Relaxed structures: V3N2

One point defect at a time was put into V3N2: N vacancy; V vacancy; N interstitial. The perfect cell has 40 atoms. Its lattice was held, and the atoms relaxed.

V3N2 (R-3c), relaxed in PBEsol:
{"group": "R-3c", "cell": {"a": 4.837, "c": 14.143}, "sites": [["N", "12c", 0, 0, 0.1586], ["V", "18e", 0, 0.3218, 0.75]]}

V3N2 (R-3c), relaxed in r2SCAN+rVV10:
{"group": "R-3c", "cell": {"a": 4.848, "c": 14.233}, "sites": [["N", "12c", 0, 0, 0.1585], ["V", "18e", 0, 0.323, 0.25]]}

A neutral N vacancy in V3N2 (R-3c), 40-atom cell, relaxed in r2SCAN:
{"group": "R3", "cell": {"a": 9.717, "c": 14.255}, "sites": [["N", "3a", 0, 0, 0.1591], ["N", "3a", 0, 0, 0.3414], ["N", "3a", 0, 0, 0.833], ["N", "9b", 0.0013, 0.5002, 0.6577], ["N", "9b", 0.0027, 0.501, 0.1594], ["N", "9b", 0.1674, 0.3353, 0.6752], ["N", "9b", 0.1675, 0.3351, 0.1757], ["V", "9b", 0.0012, 0.6608, 0.2505], ["V", "9b", 0.0036, 0.1708, 0.5879], ["V", "9b", 0.0054, 0.3334, 0.084], ["V", "9b", 0.006, 0.8347, 0.0836], ["V", "9b", 0.1623, 0.0001, 0.2501], ["V", "9b", 0.1656, 0.1638, 0.7481], ["V", "9b", 0.1669, 0.6729, 0.0829], ["V", "9b", 0.1693, 0.4968, 0.5807]]}

A neutral N vacancy in V3N2 (R-3c), 40-atom cell, relaxed in PBEsol:
{"group": "R3", "cell": {"a": 9.673, "c": 14.143}, "sites": [["N", "3a", 0, 0, 0.1589], ["N", "3a", 0, 0, 0.3414], ["N", "3a", 0, 0, 0.8337], ["N", "9b", 0.001, 0.5001, 0.658], ["N", "9b", 0.0025, 0.5009, 0.1596], ["N", "9b", 0.167, 0.3345, 0.675], ["N", "9b", 0.1672, 0.3347, 0.1754], ["V", "9b", 0.0014, 0.6605, 0.2504], ["V", "9b", 0.0044, 0.1713, 0.5872], ["V", "9b", 0.0057, 0.3335, 0.0839], ["V", "9b", 0.0062, 0.8343, 0.0834], ["V", "9b", 0.1616, 0.0001, 0.2501], ["V", "9b", 0.1652, 0.1634, 0.7487], ["V", "9b", 0.167, 0.6732, 0.0832], ["V", "9b", 0.169, 0.4961, 0.5811]]}

A neutral N vacancy in V3N2 (R-3c), 40-atom cell, relaxed in r2SCAN+rVV10:
{"group": "R3", "cell": {"a": 9.697, "c": 14.233}, "sites": [["N", "3a", 0, 0, 0.1592], ["N", "3a", 0, 0, 0.3413], ["N", "3a", 0, 0, 0.8329], ["N", "9b", 0.0013, 0.5002, 0.6578], ["N", "9b", 0.0027, 0.501, 0.1595], ["N", "9b", 0.1674, 0.3353, 0.6751], ["N", "9b", 0.1675, 0.3352, 0.1756], ["V", "9b", 0.0011, 0.6608, 0.2504], ["V", "9b", 0.0035, 0.1704, 0.5879], ["V", "9b", 0.0053, 0.3334, 0.084], ["V", "9b", 0.0059, 0.8347, 0.0837], ["V", "9b", 0.1624, 0, 0.2501], ["V", "9b", 0.1656, 0.1637, 0.7481], ["V", "9b", 0.167, 0.6728, 0.083], ["V", "9b", 0.1693, 0.4969, 0.5807]]}

A neutral V vacancy in V3N2 (R-3c), 40-atom cell, relaxed in r2SCAN:
{"group": "C2", "cell": {"a": 11.036, "b": 9.717, "c": 7.352, "beta": 99.71}, "sites": [["N", "4c", 0.0907, 0.2514, 0.4087], ["N", "4c", 0.0912, 0.7462, 0.9024], ["N", "4c", 0.0921, 0.2512, 0.9091], ["N", "4c", 0.0923, 0.7512, 0.405], ["N", "4c", 0.1566, 0.9999, 0.0887], ["N", "4c", 0.1583, 0.0012, 0.5881], ["N", "4c", 0.1584, 0.5, 0.592], ["N", "4c", 0.1597, 0.4997, 0.0947], ["V", "2a", 0, 0.4138, 0], ["V", "2a", 0, 0.9082, 0], ["V", "2b", 0, 0.0896, 0.5], ["V", "4c", 0.0793, 0.17, 0.1615], ["V", "4c", 0.0806, 0.8279, 0.6512], ["V", "4c", 0.0821, 0.6704, 0.1618], ["V", "4c", 0.0835, 0.3316, 0.663], ["V", "4c", 0.168, 0.9211, 0.3358], ["V", "4c", 0.1687, 0.0812, 0.8342], ["V", "4c", 0.1702, 0.4203, 0.3452], ["V", "4c", 0.1729, 0.5748, 0.8352], ["V", "4c", 0.2472, 0.6635, 0.5028], ["V", "4c", 0.2486, 0.838, 0.9968]]}

A neutral V vacancy in V3N2 (R-3c), 40-atom cell, relaxed in PBEsol:
{"group": "C2", "cell": {"a": 10.959, "b": 9.673, "c": 7.308, "beta": 99.53}, "sites": [["N", "4c", 0.0907, 0.2509, 0.4087], ["N", "4c", 0.0913, 0.7468, 0.9038], ["N", "4c", 0.0918, 0.2511, 0.909], ["N", "4c", 0.0921, 0.7506, 0.4058], ["N", "4c", 0.1569, 0.9999, 0.0892], ["N", "4c", 0.1577, 0.5005, 0.5911], ["N", "4c", 0.1587, 0.0011, 0.5884], ["N", "4c", 0.1596, 0.5, 0.0942], ["V", "2a", 0, 0.4129, 0], ["V", "2a", 0, 0.9083, 0], ["V", "2b", 0, 0.0898, 0.5], ["V", "4c", 0.0791, 0.1702, 0.161], ["V", "4c", 0.0803, 0.8274, 0.6519], ["V", "4c", 0.0814, 0.6707, 0.1616], ["V", "4c", 0.0831, 0.3313, 0.6617], ["V", "4c", 0.1685, 0.9211, 0.3369], ["V", "4c", 0.1692, 0.0808, 0.8354], ["V", "4c", 0.1701, 0.4205, 0.3452], ["V", "4c", 0.1725, 0.5757, 0.8356], ["V", "4c", 0.2474, 0.6627, 0.5027], ["V", "4c", 0.2489, 0.8387, 0.9973]]}

A neutral V vacancy in V3N2 (R-3c), 40-atom cell, relaxed in r2SCAN+rVV10:
{"group": "C2", "cell": {"a": 11.017, "b": 9.697, "c": 7.338, "beta": 99.74}, "sites": [["N", "4c", 0.0907, 0.2513, 0.4088], ["N", "4c", 0.0911, 0.7463, 0.9026], ["N", "4c", 0.092, 0.2512, 0.9091], ["N", "4c", 0.092, 0.751, 0.4052], ["N", "4c", 0.1567, 0.9999, 0.0888], ["N", "4c", 0.1579, 0.5003, 0.5915], ["N", "4c", 0.1585, 0.0012, 0.588], ["N", "4c", 0.1598, 0.4997, 0.0945], ["V", "2a", 0, 0.4139, 0], ["V", "2a", 0, 0.9083, 0], ["V", "2b", 0, 0.0894, 0.5], ["V", "4c", 0.0793, 0.1699, 0.1616], ["V", "4c", 0.0807, 0.8279, 0.6515], ["V", "4c", 0.0821, 0.6703, 0.1619], ["V", "4c", 0.0835, 0.3317, 0.663], ["V", "4c", 0.1681, 0.921, 0.336], ["V", "4c", 0.1687, 0.0813, 0.8341], ["V", "4c", 0.17, 0.4203, 0.3449], ["V", "4c", 0.1726, 0.575, 0.835], ["V", "4c", 0.2472, 0.6635, 0.5027], ["V", "4c", 0.2486, 0.838, 0.9969]]}

A neutral N interstitial in V3N2 (R-3c), 40-atom cell, relaxed in r2SCAN:
{"group": "R-3", "cell": {"a": 9.717, "c": 14.255}, "sites": [["N", "3a", 0, 0, 0], ["N", "6c", 0, 0, 0.1696], ["N", "6c", 0, 0, 0.3445], ["N", "18f", 0.0009, 0.5004, 0.8417], ["N", "18f", 0.0029, 0.5007, 0.6584], ["V", "18f", 0.0001, 0.8356, 0.2533], ["V", "18f", 0.0003, 0.339, 0.2509], ["V", "18f", 0.0058, 0.8316, 0.5834], ["V", "18f", 0.0069, 0.1675, 0.0869]]}

A neutral N interstitial in V3N2 (R-3c), 40-atom cell, relaxed in PBEsol:
{"group": "R-3", "cell": {"a": 9.673, "c": 14.143}, "sites": [["N", "3a", 0, 0, 0], ["N", "6c", 0, 0, 0.1694], ["N", "6c", 0, 0, 0.3444], ["N", "18f", 0.0012, 0.5008, 0.8415], ["N", "18f", 0.0027, 0.5005, 0.6586], ["V", "18f", 0.0002, 0.8365, 0.2534], ["V", "18f", 0.0006, 0.3396, 0.2507], ["V", "18f", 0.0063, 0.8316, 0.5833], ["V", "18f", 0.0071, 0.1679, 0.0862]]}

A neutral N interstitial in V3N2 (R-3c), 40-atom cell, relaxed in r2SCAN+rVV10:
{"group": "R-3", "cell": {"a": 9.697, "c": 14.233}, "sites": [["N", "3a", 0, 0, 0], ["N", "6c", 0, 0, 0.1696], ["N", "6c", 0, 0, 0.3443], ["N", "18f", 0.0009, 0.5004, 0.8416], ["N", "18f", 0.003, 0.5008, 0.6585], ["V", "18f", 0.0001, 0.8354, 0.2533], ["V", "18f", 0.0003, 0.339, 0.2509], ["V", "18f", 0.0057, 0.8317, 0.5834], ["V", "18f", 0.0068, 0.1676, 0.087]]}
